Relaxed surfaces of InSeSb (P-3m1)

Miller indices refer to the conventional cell with roughly a = 4.1 Å, c = 13.8 Å. A slab's termination, or an adsorbate's site, needn't be the most stable one. Unless it was free, the lattice is the bulk crystal's, which may come from another functional.

A (0001) slab (2 In, 2 Sb and 2 Se atoms), relaxed in r2SCAN with the first 2 atoms held:
6
Lattice="4.0795 0 0 -2.0398 3.533 0 0 0 24.7068" pbc="T T F"
Se 2.04 1.178 12.251
In 0 0 13.494
Sb 2.04 1.178 7.184
Sb 0 2.355 8.803
In 0 0 16.291
Se 0 2.355 17.529

A (01-12) slab (10 In, 10 Sb and 10 Se atoms), relaxed in r2SCAN with the first 12 atoms held:
30
Lattice="4.0795 0 0 0 15.5276 0 0 0 29.762" pbc="T T F"
Sb 2.04 8.114 12.628
In 2.04 2.854 12.671
Se 0 4.497 13.154
Se 0 14.246 13.462
In 2.04 0.361 13.945
Sb 2.04 10.629 13.988
In 0 4.462 15.817
Sb 0 9.722 15.774
Se 2.04 6.105 16.3
Se 2.04 0.326 16.608
In 0 1.969 17.091
Sb 0 12.237 17.134
Se 0 11.806 7.048
Sb 2.04 7.615 7.404
In 2.04 10.386 8.075
Sb 0 6.572 9.11
In 0 13.065 9.395
Se 2.04 1.588 10.321
Se 2.04 11.724 10.407
Sb 0 8.862 10.798
In 0 15.427 10.828
In 2.04 4.924 18.934
Sb 2.04 11.489 18.964
Se 0 3.236 19.44
Se 0 8.627 19.355
In 2.04 7.285 20.367
Sb 2.04 13.779 20.652
In 0 9.964 21.687
Sb 0 12.736 22.358
Se 2.04 8.545 22.714

A (01-15) slab (10 In, 10 Sb and 10 Se atoms), relaxed in r2SCAN:
30
Lattice="4.0795 0 0 -2.0398 22.4328 0 0 0 25.761" pbc="T T F"
Se 2.04 2.424 7.312
Sb 2.04 12.121 7.631
In 0 0.877 8.097
Sb 0 11.112 9.305
Se 0 5.307 9.368
In 2.04 3.646 9.722
Sb 0 13.96 9.749
Se 0 19.618 9.782
In 2.04 21.117 9.937
Se 2.04 8.104 11.469
In 0 6.435 11.785
Sb 2.04 13.906 11.809
In 2.04 1.856 11.893
Sb 2.04 16.767 11.872
Se 0 0.2 12.186
Se 0 10.928 13.575
In 2.04 9.272 13.868
Sb 0 16.795 13.889
In 0 4.694 13.976
Sb 0 19.656 13.952
Se 2.04 3.024 14.292
In 0 12.444 15.824
In 2.04 7.482 16.039
Se 2.04 13.943 15.979
Sb 2.04 19.601 16.012
Se 0 5.821 16.393
Sb 0 0.017 16.456
In 0 10.251 17.664
Sb 0 21.44 18.13
Se 2.04 8.704 18.449

A (10-13) slab (20 In, 20 Sb and 20 Se atoms), relaxed in r2SCAN:
60
Lattice="8.1591 0 0 2.0398 17.4217 0 0 0 28.4114" pbc="T T F"
Sb 4.785 3.832 7.334
Sb 7.436 3.824 7.32
In 6.118 13.286 7.329
Se 6.118 10.287 7.693
Se 2.046 10.707 7.926
In 2.044 13.144 8.811
In 8.024 10.072 9.442
In 4.22 10.074 9.452
Se 4.214 14.183 9.546
Se 8.028 14.178 9.538
Sb 2.042 1.335 9.726
Sb 6.118 1.201 9.968
Sb 8.077 3.253 10.05
Sb 4.161 3.256 10.067
Se 4.068 7.537 10.201
Se 8.173 7.535 10.189
In 4.2 12.142 11.296
In 8.044 12.135 11.287
In 2.035 7.823 11.904
In 6.126 7.816 11.891
Sb 2.029 1.045 12.617
Sb 6.134 1.032 12.804
Se 2.038 12.475 12.84
Sb 2.03 16.444 12.765
Sb 6.132 16.469 12.765
Se 2.03 5.388 12.97
Se 6.126 5.396 12.98
Se 6.128 12.536 13.04
In 6.128 9.949 13.748
In 2.034 9.964 13.72
In 4.071 5.55 14.664
In 8.164 5.535 14.691
Se 4.071 2.963 15.372
Se 4.073 10.103 15.431
Se 8.169 10.111 15.441
Se 8.161 3.024 15.571
Sb 4.065 14.467 15.607
Sb 2.049 16.477 15.646
Sb 6.107 16.452 15.646
Sb 8.17 14.454 15.794
In 4.073 7.683 16.52
In 8.164 7.676 16.508
In 2.155 3.364 17.124
In 5.999 3.357 17.115
Se 2.026 7.964 18.222
Se 6.131 7.962 18.21
Sb 6.038 12.243 18.344
Sb 2.121 12.246 18.361
Sb 4.081 14.298 18.444
Sb 8.157 14.164 18.685
Se 2.171 1.321 18.873
Se 5.984 1.316 18.866
In 2.175 5.427 18.969
In 5.979 5.425 18.959
In 8.155 2.355 19.6
Se 8.153 4.792 20.486
Se 4.081 5.212 20.719
In 4.081 2.213 21.083
Sb 2.762 11.675 21.092
Sb 5.414 11.667 21.077
